Relaxed surfaces of CaIn2As4Rb2Cs2 (Pccm)

Miller indices refer to the conventional cell with roughly a = 14.5 Å, b = 7.8 Å, c = 7.0 Å. A slab's termination, or an adsorbate's site, needn't be the most stable one. Unless it was free, the lattice is the bulk crystal's, which may come from another functional.

A (100) slab (8 As, 2 Ca, 4 Cs, 4 In and 4 Rb atoms), relaxed in r2SCAN+rVV10:
22
Lattice="6.9566 0 0 0 7.8302 0 0 0 28.2594" pbc="T T F"
Cs 3.478 2.38 8.338
Cs 0 5.451 8.338
As 0 1.429 9.21
As 3.478 6.401 9.21
In 1.739 0 10.615
In 5.217 0 10.615
Rb 0 2.93 12.231
Rb 3.478 4.901 12.231
As 3.478 1.436 12.299
As 0 6.394 12.299
Ca 1.739 0 14.13
Ca 5.217 0 14.13
As 0 1.436 15.96
Rb 3.478 2.93 16.029
Rb 0 4.901 16.029
As 3.478 6.394 15.96
In 1.739 0 17.644
In 5.217 0 17.644
As 3.478 1.429 19.049
As 0 6.401 19.049
Cs 0 2.38 19.921
Cs 3.478 5.451 19.921

A (010) slab (16 As, 4 Ca, 8 Cs, 8 In and 8 Rb atoms), relaxed in r2SCAN+rVV10:
44
Lattice="6.9566 0 0 0 14.528 0 0 0 30.1202" pbc="T T F"
Rb 3.478 1.932 8.13
Rb 0 12.596 8.13
Cs 0 6.032 9.098
Cs 3.478 8.496 9.098
As 0 1.839 9.651
As 3.478 4.871 9.732
As 0 9.657 9.732
As 3.478 12.689 9.651
Ca 1.739 0 11.098
Ca 5.217 0 11.098
In 1.729 3.466 11.144
In 5.228 3.466 11.144
In 1.75 11.062 11.144
In 5.207 11.062 11.144
As 3.478 1.801 12.569
As 0 4.878 12.603
As 3.478 9.65 12.603
As 0 12.727 12.569
Cs 3.478 5.888 13.379
Cs 0 8.64 13.379
Rb 0 1.888 14.097
Rb 3.478 12.64 14.097
Rb 3.478 1.888 16.023
Rb 0 12.64 16.023
Cs 0 5.888 16.742
Cs 3.478 8.64 16.742
As 3.478 4.878 17.517
As 0 9.65 17.517
As 0 1.801 17.552
As 3.478 12.727 17.552
Ca 1.739 0 19.022
Ca 5.217 0 19.022
In 1.75 3.466 18.976
In 5.207 3.466 18.976
In 1.729 11.062 18.976
In 5.228 11.062 18.976
As 0 4.871 20.388
As 3.478 9.657 20.388
As 3.478 1.839 20.47
As 0 12.689 20.47
Cs 3.478 6.032 21.022
Cs 0 8.496 21.022
Rb 0 1.932 21.991
Rb 3.478 12.596 21.991

A (112) slab (32 As, 8 Ca, 16 Cs, 16 In and 16 Rb atoms), relaxed in r2SCAN+rVV10 with the first 36 atoms held:
88
Lattice="16.5038 0 0 7.4301 15.4414 0 0 0 28.4561" pbc="T T F"
In 13.417 0.702 11.926
In 17.132 8.423 11.926
Cs 12.32 4.246 12.085
As 4.655 4.257 12.08
As 16.572 10.929 12.609
Rb 19.917 10.863 12.642
Ca 3.715 6.937 12.675
Rb 7.732 10.732 12.708
As 11.077 10.666 12.742
Ca 7.43 14.658 12.675
Cs 7.899 1.907 13.266
As 15.564 1.897 13.271
In 6.802 5.452 13.425
In 10.517 13.172 13.425
Rb 3.106 1.502 13.47
As 11.497 0.956 13.746
Cs 13.946 8.506 13.832
As 6.007 8.063 14.056
As 17.927 7.379 14.401
Cs 9.988 6.935 14.624
As 12.437 14.486 14.71
In 13.417 2.269 15.031
In 17.132 9.99 15.031
Rb 20.828 13.939 14.986
As 8.37 13.544 15.185
Cs 16.035 13.534 15.191
Rb 16.202 4.709 15.748
As 12.857 4.776 15.714
Ca 16.504 0.784 15.781
As 7.362 4.512 15.847
Rb 4.017 4.579 15.814
Ca 20.219 8.504 15.781
Cs 11.614 11.195 16.371
As 19.279 11.185 16.376
In 6.802 7.019 16.53
In 10.517 14.739 16.53
Cs 9.796 3.284 8.342
As 18.309 4.297 8.26
Rb 15.021 3.841 8.445
Rb 21.168 11.002 8.652
In 21.471 15.057 8.735
Rb 3.589 1.395 8.929
As 8.107 10.571 9.104
In 17.497 6.511 9.19
Cs 15.513 10.331 9.222
As 7.019 1.428 9.385
Ca 4.021 5.462 9.399
Ca 7.5 13.297 9.424
As 12.67 1.646 9.548
Cs 10.719 7.977 9.695
In 10.214 11.679 10.144
As 19.429 8.166 10.167
In 6.772 3.648 10.478
As 15.332 6.994 10.524
Rb 6.733 7.903 10.549
As 12.537 10.749 10.744
Cs 17.704 14.643 10.841
As 9.77 14.272 10.983
As 21.647 13.563 11.273
Cs 13.502 13.982 11.392
As 8.631 5.244 11.456
Rb 17.351 4.384 11.958
Rb 6.583 11.058 16.498
As 15.303 10.198 17
Cs 10.432 1.459 17.064
As 2.287 1.878 17.183
As 14.164 1.169 17.473
Cs 6.23 0.799 17.615
As 11.397 4.692 17.712
Rb 17.201 7.539 17.907
As 8.602 8.448 17.932
In 17.162 11.793 17.978
In 13.72 3.763 18.312
As 4.505 7.275 18.289
Cs 13.215 7.465 18.761
As 11.264 13.795 18.908
Ca 16.434 2.144 19.032
Ca 19.912 9.98 19.057
As 16.914 14.014 19.071
Cs 8.421 5.11 19.234
In 6.437 8.93 19.266
As 15.827 4.87 19.352
Rb 20.345 14.046 19.527
In 2.463 0.384 19.721
Rb 2.766 4.439 19.805
Rb 8.913 11.601 20.011
Cs 14.138 12.157 20.115
As 5.625 11.144 20.197

A (110) slab (16 As, 4 Ca, 8 Cs, 8 In and 8 Rb atoms), relaxed in r2SCAN+rVV10:
44
Lattice="6.9566 0 0 0 16.5038 0 0 0 32.7853" pbc="T T F"
Cs 0 4.33 8.334
Rb 3.478 0.31 9.317
As 3.478 3.669 9.412
As 0 0.892 10.717
Rb 0 13.277 11.249
In 1.734 3.032 11.303
In 5.222 3.032 11.303
As 0 4.956 11.929
Cs 3.478 6.112 12.384
As 3.478 14.134 12.537
Ca 1.739 16.455 12.869
Ca 5.218 16.455 12.869
As 3.478 2.228 13.355
Cs 3.478 10.292 14.064
As 0 11.535 14.118
In 1.735 13.475 14.639
In 5.222 13.475 14.639
Rb 0 3.029 14.655
Cs 0 7.813 14.962
As 0 15.626 15.042
As 3.478 7.235 16.188
Rb 3.478 3.901 16.4
Rb 3.478 16.318 16.386
As 3.478 12.984 16.597
As 0 4.593 17.743
Cs 0 12.405 17.823
Rb 0 0.686 18.13
In 1.735 6.744 18.147
In 5.222 6.744 18.147
As 0 8.683 18.667
Cs 3.478 9.927 18.721
As 3.478 1.487 19.43
Ca 1.739 3.764 19.916
Ca 5.218 3.764 19.916
As 3.478 6.085 20.248
Cs 3.478 14.107 20.402
As 0 15.263 20.857
In 1.734 0.683 21.482
In 5.222 0.683 21.482
Rb 0 6.942 21.536
As 0 2.823 22.069
As 3.478 0.046 23.373
Rb 3.478 3.405 23.468
Cs 0 15.888 24.452

A (120) slab (24 As, 6 Ca, 12 Cs, 12 In and 12 Rb atoms), relaxed in r2SCAN+rVV10:
66
Lattice="6.9566 0 0 0 30.0925 0 0 0 31.2834" pbc="T T F"
Rb 3.478 1.082 8.426
Cs 0 5.224 8.362
As 3.478 4.337 9.261
Rb 0 27.342 9.496
As 0 1.34 9.912
As 3.478 27.853 10.933
In 1.735 3.294 10.963
In 5.222 3.294 10.963
Cs 3.478 23.713 11.503
Ca 1.738 30.03 11.798
Ca 5.218 30.03 11.798
As 0 24.962 11.859
As 0 5.029 12.005
Cs 0 21.271 12.065
Rb 3.478 17.05 12.23
Cs 3.478 6.071 12.685
As 3.478 2.047 12.778
In 1.741 26.712 12.824
In 5.216 26.712 12.824
As 3.478 20.316 12.967
Rb 0 13.442 13.219
As 0 17.394 13.713
As 0 28.712 13.711
Rb 0 2.535 14.222
As 3.478 25.777 14.616
As 3.478 13.931 14.678
In 1.733 19.349 14.729
In 5.223 19.349 14.729
Cs 3.478 9.815 15.235
Rb 3.478 29.079 15.177
As 0 11.03 15.547
Cs 0 7.181 15.597
Ca 1.739 16.065 15.642
Ca 5.218 16.065 15.642
As 0 21.1 15.736
Cs 0 24.949 15.686
Cs 3.478 22.315 16.048
Rb 3.478 3.051 16.106
In 1.733 12.781 16.554
In 5.223 12.781 16.554
As 3.478 18.199 16.605
As 3.478 6.353 16.668
Rb 0 29.595 17.061
As 0 3.417 17.572
As 0 14.736 17.57
Rb 0 18.688 18.065
As 3.478 11.814 18.316
In 1.741 5.418 18.46
In 5.216 5.418 18.46
As 3.478 30.083 18.505
Cs 3.478 26.059 18.599
Rb 3.478 15.08 19.054
Cs 0 10.859 19.218
As 0 27.101 19.279
As 0 7.168 19.425
Ca 1.738 2.1 19.485
Ca 5.218 2.1 19.485
Cs 3.478 8.417 19.78
In 1.735 28.836 20.321
In 5.222 28.836 20.321
As 3.478 4.277 20.351
As 0 0.697 21.371
Rb 0 4.788 21.788
As 3.478 27.793 22.023
Rb 3.478 0.955 22.857
Cs 0 26.906 22.922

A (212) slab (32 As, 8 Ca, 16 Cs, 16 In and 16 Rb atoms), relaxed in r2SCAN+rVV10 with the first 32 atoms held:
88
Lattice="16.1076 0 0 -3.0044 16.8706 0 0 0 28.0286" pbc="T T F"
Rb 12.86 10.867 12.189
As 1.656 6.241 12.418
Cs 9.248 5.437 12.502
Ca -0.751 7.852 12.608
As 4.433 9.389 12.59
As 8.67 14.751 12.627
Ca -2.253 16.287 12.608
Cs 6.859 1.831 12.715
As 14.452 1.027 12.799
Rb 0.244 13.272 13.027
Rb 1.746 3.054 13.741
As 2.931 15.163 13.656
Cs 7.746 10.692 13.776
As 12.95 6.818 13.858
In 2.412 8.415 14.014
In 0.91 16.851 14.014
In 12.194 0.02 14.115
In 10.691 8.455 14.115
As 0.153 10.052 14.271
Cs 5.357 6.179 14.352
Rb 11.357 13.817 14.387
As 10.172 1.708 14.473
Rb 12.86 3.599 15.102
As -1.349 15.843 15.33
Cs 6.244 15.04 15.414
Ca 15.357 0.583 15.521
As 4.433 2.12 15.502
As 8.67 7.482 15.539
Ca 13.854 9.019 15.521
Cs 3.855 11.433 15.627
As 11.448 10.629 15.711
Rb 0.244 6.003 15.939
In 2.941 15.288 7.913
Rb 13.779 2.379 8.115
In 12.507 15.454 8.347
Cs 8.319 4.039 8.462
Rb -1.515 11.704 8.528
In 14.188 5.927 8.667
As 10.029 16.015 8.682
As 4.126 6.259 8.795
Rb 4.235 2.689 9.19
As 7.038 0.209 9.531
As 11.844 5.116 9.617
Ca 1.139 6.508 9.556
As 1.546 13.626 9.586
Ca -0.724 15.36 9.59
Cs 6.91 8.607 9.775
As -1.438 8.359 9.882
Cs 9.718 12.547 9.927
As 5.752 5.37 10.644
Cs 10.58 0.905 10.808
Rb 1.743 10.393 10.807
In 12.236 7.358 11.043
As 13.056 14.079 10.956
In 2.263 15.793 11.105
Cs 5.26 13.799 11.213
In 10.751 15.744 11.225
In 3.894 7.178 11.256
As 3.112 0.543 11.488
As 10.169 8.951 11.548
Rb 14.354 4.24 11.857
Rb -1.241 12.545 16.094
As 2.927 7.916 16.584
As 10.088 16.292 16.703
In 2.306 1.177 16.768
In 9.225 9.684 16.88
As 0.069 2.96 16.988
Cs 8.023 3.082 17.135
In 0.879 9.552 17.096
In 10.879 1.068 17.201
Cs 2.512 15.812 17.247
Rb 11.341 6.458 17.33
As 7.368 11.495 17.498
Cs 3.197 4.415 18.218
Cs 6.191 8.278 18.348
As -1.543 8.69 18.282
As 1.31 11.869 18.36
Ca 13.986 1.548 18.491
As 11.779 3.279 18.452
As 5.942 16.59 18.452
Ca 12.004 10.404 18.556
Rb -2.356 15.05 18.723
Rb 8.67 14.299 18.939
As 0.921 1.629 18.986
As 8.997 10.659 19.325
In -1.058 11.264 19.34
Rb 14.529 5.264 19.481
Cs 4.785 12.999 19.644

A (012) slab (32 As, 8 Ca, 16 Cs, 16 In and 16 Rb atoms), relaxed in r2SCAN+rVV10 with the first 36 atoms held:
88
Lattice="14.528 0 0 0 17.136 0 0 0 27.9385" pbc="T T F"
Cs 5.94 5.144 11.684
Cs 8.588 13.712 11.684
Rb 12.592 4.455 11.99
Rb 1.936 13.023 11.99
Ca 0 7.862 12.38
In 3.507 7.862 12.38
In 11.021 7.862 12.38
Ca 0 16.43 12.38
In 3.507 16.43 12.38
In 11.021 16.43 12.38
Rb 1.936 2.701 12.77
Rb 12.592 11.269 12.77
Cs 8.588 2.012 13.075
Cs 5.94 10.58 13.075
As 4.915 1.31 13.387
As 12.692 1.302 13.391
As 1.836 9.87 13.391
As 9.612 9.878 13.387
As 12.692 7.266 14.548
As 1.836 15.834 14.548
As 4.915 7.258 14.551
As 9.612 15.826 14.551
Cs 8.588 6.556 14.863
Cs 5.94 15.124 14.863
Rb 1.936 5.867 15.169
Rb 12.592 14.436 15.169
Ca 0 0.706 15.559
In 3.507 0.706 15.559
In 11.021 0.706 15.559
Ca 0 9.274 15.559
In 3.507 9.274 15.559
In 11.021 9.274 15.559
Rb 12.592 4.113 15.948
Rb 1.936 12.681 15.948
Cs 5.94 3.424 16.254
Cs 8.588 11.992 16.254
Cs 8.781 3.855 8.163
As 12.849 4.557 8.248
Cs 5.747 12.423 8.163
As 1.679 13.125 8.248
As 5.037 4.331 8.282
As 9.491 12.899 8.282
Rb 1.917 3.114 8.453
Rb 12.611 11.682 8.453
Ca 0.093 6.604 8.996
Ca 14.435 15.172 8.996
In 4.022 6.432 9.149
In 10.506 15 9.149
In 11.453 6.303 9.434
In 3.075 14.871 9.434
Rb 12.569 1.464 9.647
Rb 1.959 10.032 9.647
Cs 5.819 0.799 9.772
Cs 8.709 9.367 9.772
As 9.592 0.05 10.232
As 4.936 8.618 10.232
As 12.738 8.559 10.204
As 1.79 17.127 10.204
As 1.881 5.976 11.206
As 9.56 5.968 11.178
As 4.968 14.536 11.178
As 12.647 14.544 11.206
As 1.881 2.592 16.732
As 12.647 11.16 16.732
As 9.56 2.6 16.761
As 4.968 11.168 16.761
As 12.738 0.009 17.735
As 9.592 8.518 17.706
As 1.79 8.577 17.735
As 4.936 17.086 17.706
Cs 5.819 7.769 18.167
Cs 8.709 16.337 18.167
Rb 12.569 7.104 18.291
Rb 1.959 15.672 18.291
In 11.453 2.265 18.504
In 3.075 10.833 18.504
In 4.022 2.136 18.789
In 10.506 10.704 18.789
Ca 0.093 1.965 18.942
Ca 14.435 10.533 18.942
Rb 1.917 5.454 19.485
Rb 12.611 14.022 19.485
As 12.849 4.011 19.69
As 5.037 4.237 19.656
As 1.679 12.579 19.69
As 9.491 12.805 19.656
Cs 8.781 4.713 19.776
Cs 5.747 13.281 19.776

A (113) slab (40 As, 10 Ca, 20 Cs, 20 In and 20 Rb atoms), relaxed in r2SCAN+rVV10 with the first 44 atoms held:
110
Lattice="16.5038 0 0 -5.3586 21.8172 0 0 0 28.2119" pbc="T T F"
Rb 7.732 10.839 11.931
In 4.343 16.307 11.927
As 11.077 10.769 11.955
As -0.352 20.803 12.249
Rb 8.039 20.222 12.445
Ca 7.43 14.73 12.458
As -4.419 19.803 12.586
Cs 3.246 19.792 12.589
Cs 13.946 8.476 12.726
As 6.007 8.005 12.885
In 13.417 2.132 13.026
In 10.517 13.153 12.988
As 1.423 7.279 13.129
Cs 9.988 6.808 13.288
Cs -1.175 17.309 13.425
As 6.49 17.298 13.428
Ca 0 0.555 13.556
Rb 10.536 16.879 13.569
As 2.423 16.299 13.765
Rb 4.017 4.306 14.129
Rb -0.302 4.445 14.083
As 12.857 4.515 14.059
In 0.628 9.774 14.125
In -2.272 20.795 14.087
As 7.362 4.236 14.153
As 12.437 14.27 14.447
Rb 4.324 13.689 14.643
Ca 3.715 8.197 14.655
Cs -0.469 13.259 14.787
As 8.37 13.27 14.783
Cs 10.231 1.943 14.924
As 2.292 1.472 15.083
In 6.802 6.62 15.186
In 4.343 17.416 15.224
As 14.212 0.746 15.327
Cs 6.273 0.275 15.485
As 2.775 10.765 15.626
Cs 11.614 10.776 15.622
Rb 6.821 10.346 15.767
Ca 7.43 15.839 15.754
As -1.292 9.766 15.962
In 10.517 14.262 16.285
Rb 7.128 19.729 16.28
As 3.783 19.8 16.257
As 8.398 10.91 8.282
Rb 6.868 7.674 8.582
Rb 5.813 20.183 8.574
As 9.141 20.382 8.82
Ca 7.42 13.52 8.942
In 5.368 15.918 8.887
Cs 11.266 8.496 8.961
Rb 10.851 17.368 9.096
As -1.263 7.283 9.475
Rb 0.932 4.737 9.631
As -2.268 17.202 9.837
As 3.782 17.732 9.753
In 10.081 11.929 9.856
In 13.753 0.697 9.959
Ca -5.111 21.318 10.137
As 8.959 5.685 10.231
Cs 1.101 15.468 10.152
Cs 12.605 4.614 10.339
As 4.695 4.681 10.354
As 9.725 14.45 10.685
Cs 7.961 2.27 10.777
In 0.326 8.618 10.872
As 5.174 13.886 10.886
In -2.16 19.447 10.932
Cs -2.883 13.498 10.983
As 15.698 2.076 11.237
As 11.578 1.147 11.319
Ca 3.729 7.063 11.354
Rb 3.313 1.798 11.485
In 6.797 5.527 11.776
Rb 3.432 11.15 11.796
As 0.076 11.028 11.854
Rb 11.343 19.499 16.291
In 13.427 3.206 16.427
As -1.787 19.515 16.382
Rb 0.427 6.947 16.7
Ca -0.015 1.706 16.85
As 8.635 7.623 16.929
As 4.51 6.726 17.021
Cs 12.243 6.439 17.227
In 0.592 11.149 17.236
Cs 1.196 17.183 17.171
In 3.378 0.122 17.34
As 9.704 16.669 17.311
As 5.18 16.051 17.597
Cs -2.899 15.645 17.734
As -0.982 4.092 17.854
Cs 7.623 4.117 17.851
As 11.258 3.097 17.981
Ca 3.496 9.311 18.083
In 6.452 8.088 18.244
Rb 7.378 13.079 18.25
In 4.789 18.614 18.353
Rb 2.785 3.975 18.521
As 10.95 12.891 18.54
As 0.2 13.312 18.465
As 4.988 1.452 18.729
Rb 3.467 13.328 19.14
Cs 8.962 0.255 19.237
Cs -2.474 11.234 19.311
Ca 7.546 17.139 19.308
As 5.777 10.289 19.371
Rb 13.354 1.064 19.567
In 9.92 15.029 19.67
Cs 9.304 9.869 19.907
As 6.451 19.687 19.92

A (101) slab (32 As, 8 Ca, 16 Cs, 16 In and 16 Rb atoms), relaxed in r2SCAN+rVV10 with the first 30 atoms held:
88
Lattice="15.6604 0 0 0 16.1076 0 0 0 28.9287" pbc="T T F"
Cs 5.628 6.859 12.324
Cs 13.459 6.859 12.324
In 0 3.914 12.842
In 7.83 3.914 12.842
In 0 12.194 12.95
In 7.83 12.194 12.95
Cs 2.202 9.248 13.468
Cs 10.032 9.248 13.468
As 1.424 1.656 13.689
Rb 4.875 1.746 13.732
As 9.255 1.656 13.689
Rb 12.705 1.746 13.732
As 6.397 10.172 13.91
As 14.227 10.172 13.91
Ca 0 15.357 14.464
Ca 7.83 15.357 14.464
As 6.397 4.433 15.019
As 14.227 4.433 15.019
As 1.424 12.95 15.24
Rb 4.875 12.86 15.197
As 9.255 12.95 15.24
Rb 12.705 12.86 15.197
Cs 2.202 5.357 15.461
Cs 10.032 5.357 15.461
In 0 2.412 15.979
In 7.83 2.412 15.979
In 0 10.691 16.087
In 7.83 10.691 16.087
Cs 5.628 7.746 16.605
Cs 13.459 7.746 16.605
Rb 3.922 4.754 8.207
As 6.029 7.235 8.648
Rb 5.496 16.002 8.641
As 14.031 7.197 8.769
As 9.264 15.926 8.798
Rb 12.634 0.078 8.934
Cs 9.42 8.376 8.927
Cs 1.75 8.396 9.02
Rb 11.546 4.639 9.105
As 2.196 0.141 9.65
In 15.271 5.24 9.746
In 7.218 5.295 9.767
In 8.553 13.855 9.99
Cs 13.518 10.697 10.222
In 0.865 14.092 10.195
Cs 5.679 10.656 10.261
As 5.932 3.085 10.763
As 14.021 3.143 10.791
As 9.361 11.564 10.829
As 1.532 11.683 10.78
Ca 8.002 0.985 11.105
Ca 15.615 0.866 11.246
Ca 2.841 2.741 11.158
As 1.743 5.458 11.461
As 9.209 5.698 11.504
As 14.351 14.449 11.935
As 6.656 14.472 11.995
Rb 10.956 14.363 12.335
Rb 3.343 14.315 12.429
Rb 11.173 0.29 16.5
Rb 3.126 0.242 16.593
As 14.486 0.133 16.934
As 6.521 0.156 16.994
As 1.378 8.907 17.425
As 9.573 9.147 17.468
Ca 7.785 13.739 17.683
Ca 10.672 11.864 17.771
Ca 0.172 13.62 17.824
As 9.363 2.922 18.149
As 1.53 3.041 18.1
As 6.191 11.462 18.138
As 13.763 11.52 18.166
In 8.696 0.514 18.733
Cs 5.688 3.909 18.706
Cs 13.509 3.949 18.668
In 0.723 0.75 18.939
In 15.048 9.31 19.162
In 7.441 9.365 19.183
As 10.026 14.464 19.279
Rb 3.716 9.966 19.823
Cs 9.58 6.209 19.909
Cs 1.59 6.23 20.002
Rb 4.804 14.527 19.995
As 1.434 14.787 20.131
As 6.2 7.409 20.159
As 13.859 7.37 20.281
Rb 13.326 14.711 20.287
Rb 11.752 9.851 20.722

A (101) slab (48 As, 12 Ca, 24 Cs, 24 In and 24 Rb atoms), relaxed in r2SCAN+rVV10 with the first 30 atoms held:
132
Lattice="15.6604 0 0 0 16.1076 0 0 0 35.203" pbc="T T F"
Cs 2.202 5.357 15.461
Cs 10.032 5.357 15.461
In 0 2.412 15.979
In 7.83 2.412 15.979
In 0 10.691 16.087
In 7.83 10.691 16.087
Cs 5.628 7.746 16.605
Cs 13.459 7.746 16.605
As 6.406 0.153 16.826
As 14.236 0.153 16.826
Rb 2.955 0.244 16.869
Rb 10.785 0.244 16.869
As 1.433 8.67 17.047
As 9.264 8.67 17.047
Ca 0 13.854 17.602
Ca 7.83 13.854 17.602
As 1.433 2.931 18.156
As 9.264 2.931 18.156
Rb 2.955 11.357 18.334
Rb 10.785 11.357 18.334
As 6.406 11.448 18.377
As 14.236 11.448 18.377
Cs 5.628 3.855 18.598
Cs 13.459 3.855 18.598
In 0 0.91 19.116
In 7.83 0.91 19.116
In 0 9.189 19.224
In 7.83 9.189 19.224
Cs 2.202 6.244 19.742
Cs 10.032 6.244 19.742
Rb 3.72 4.741 8.34
Rb 5.482 16.007 8.665
As 9.252 15.991 8.808
Rb 12.606 0.085 8.928
As 5.645 7.363 8.948
As 13.782 7.303 9.03
Cs 9.136 8.428 8.979
Cs 1.622 8.406 9.053
Rb 11.361 4.667 9.184
As 2.196 0.195 9.653
In 15.08 5.34 9.886
In 6.947 5.453 9.969
In 8.562 13.912 10.007
In 0.913 14.128 10.186
Cs 13.389 10.747 10.258
Cs 5.505 10.801 10.351
As 5.837 3.084 10.827
As 13.888 3.133 10.787
As 9.349 11.605 10.831
As 1.566 11.713 10.762
Ca 7.977 1.036 11.112
Ca 15.587 0.904 11.215
Ca 2.873 2.706 11.305
As 1.652 5.4 11.443
As 9.026 5.731 11.581
As 14.361 14.451 11.87
As 6.638 14.507 11.96
Rb 10.992 14.352 12.402
Rb 3.351 14.356 12.503
Cs 13.034 6.786 12.567
Cs 5.212 6.841 12.678
In 15.551 3.878 12.809
In 7.615 3.913 12.859
In 0.005 12.202 12.885
In 7.822 12.231 12.938
Cs 2.005 9.081 13.366
Cs 9.79 9.081 13.367
Rb 12.476 2.024 13.643
As 1.45 1.647 13.71
As 9.14 1.726 13.729
As 6.36 10.215 13.916
As 14.249 10.17 13.867
Rb 4.995 1.622 13.952
Ca 7.838 15.376 14.406
Ca 15.597 15.378 14.378
As 6.361 4.464 15.143
As 14.31 4.508 15.071
As 1.375 12.966 15.205
Rb 12.716 12.744 15.303
As 9.258 12.953 15.254
Rb 4.872 12.78 15.384
Rb 12.702 14.929 19.819
As 1.428 14.755 19.949
Rb 4.886 14.965 19.9
As 9.206 14.743 19.998
As 6.479 7.093 20.132
As 14.191 7.137 20.06
Ca 0.008 12.332 20.797
Ca 7.767 12.331 20.825
As 6.419 1.431 21.336
As 14.191 1.386 21.287
Rb 12.825 9.979 21.251
As 1.31 9.875 21.474
As 9.28 9.954 21.493
Rb 4.646 9.577 21.56
Cs 1.959 2.52 21.836
Cs 9.835 2.52 21.837
In 15.445 7.688 22.344
In 7.835 15.506 22.318
In 15.652 15.478 22.265
In 7.721 7.723 22.394
Cs 13.042 4.76 22.525
Cs 5.204 4.815 22.636
Rb 11.181 13.353 22.7
Rb 3.162 13.356 22.801
As 14.468 13.202 23.243
As 6.531 13.258 23.333
As 1.196 5.87 23.622
As 9.482 6.201 23.76
Ca 10.704 8.895 23.898
Ca 7.757 10.697 23.988
Ca 0.147 10.565 24.091
As 6.057 8.468 24.416
As 13.667 8.517 24.376
As 9.396 15.995 24.441
As 1.519 16.104 24.372
Cs 13.336 0.8 24.852
Cs 5.559 0.854 24.945
In 8.743 13.58 25.017
In 14.777 6.148 25.234
In 0.732 13.797 25.196
In 7.25 6.261 25.317
As 10.027 11.406 25.551
Rb 3.531 6.934 26.019
Cs 9.452 3.195 26.15
Cs 1.306 3.173 26.224
As 5.952 4.298 26.173
As 13.475 4.238 26.255
Rb 4.776 11.516 26.276
As 1.422 11.718 26.395
Rb 13.312 11.701 26.538
Rb 11.55 6.86 26.863

A (111) slab (24 As, 6 Ca, 12 Cs, 12 In and 12 Rb atoms), relaxed in r2SCAN+rVV10 with the first 36 atoms held:
66
Lattice="10.4741 0 0 4.6204 15.4307 0 0 0 32.9299" pbc="T T F"
Rb 6.829 12.947 12.764
Ca 13.939 14.993 12.793
As 1.065 1.409 13.078
Cs 8.828 8.579 13.086
Cs 3.956 8.469 13.392
As 7.099 1.171 13.745
In 9.319 2.864 13.975
In 11.629 10.814 14.059
As 13.849 12.507 14.289
Cs 6.518 5.209 14.642
Cs 1.646 5.099 14.947
As 9.409 12.269 14.956
Ca 11.629 14.116 15.241
Rb 3.645 0.731 15.27
As 11.546 8.729 15.705
In 7.009 1.987 16.423
As 7.092 8.495 16.36
Rb 5.955 11.641 16.413
Rb 10.373 0.285 16.517
In 9.319 9.938 16.507
As 9.235 3.431 16.57
As 4.782 3.196 17.225
Rb 12.683 11.194 17.66
Ca 9.319 13.24 17.689
Cs 4.208 6.826 17.983
As 11.539 15.087 17.974
Cs 9.81 6.717 18.288
As 7.099 14.849 18.641
In 4.699 1.111 18.871
In 7.009 9.062 18.955
As 9.229 10.755 19.185
Cs 1.898 3.456 19.538
Cs 7.5 3.347 19.844
As 4.789 10.516 19.852
Ca 7.009 12.363 20.137
Rb 14.119 14.409 20.166
Cs 13.136 11.004 8.21
As 7.706 14.637 9.467
In 5.892 12.89 9.553
Ca 0.793 0.669 10.105
Cs 11.775 6.97 10.066
As 13.873 14.044 10.055
As 5.537 10.522 10.528
Rb 6.916 3.542 10.733
Rb 10.501 13.326 10.993
As 11.722 10.236 11.49
As 3.724 4.822 11.645
In 13.908 11.735 11.62
Rb 4.238 1.432 11.73
In 1.446 3.75 11.794
As 9.59 4.871 12.188
As 6.738 7.054 20.742
In 4.408 8.175 21.136
Rb 12.09 10.494 21.2
In 2.42 0.191 21.31
As 2.13 7.104 21.285
As 4.606 1.689 21.44
Rb 10.448 14.03 21.937
Rb 9.412 8.383 22.197
As 10.791 1.403 22.402
Ca 5.061 11.257 22.825
Cs 4.552 4.955 22.864
As 7.075 13.312 22.875
In 4.583 14.466 23.377
As 13.242 12.719 23.463
Cs 3.192 0.921 24.72
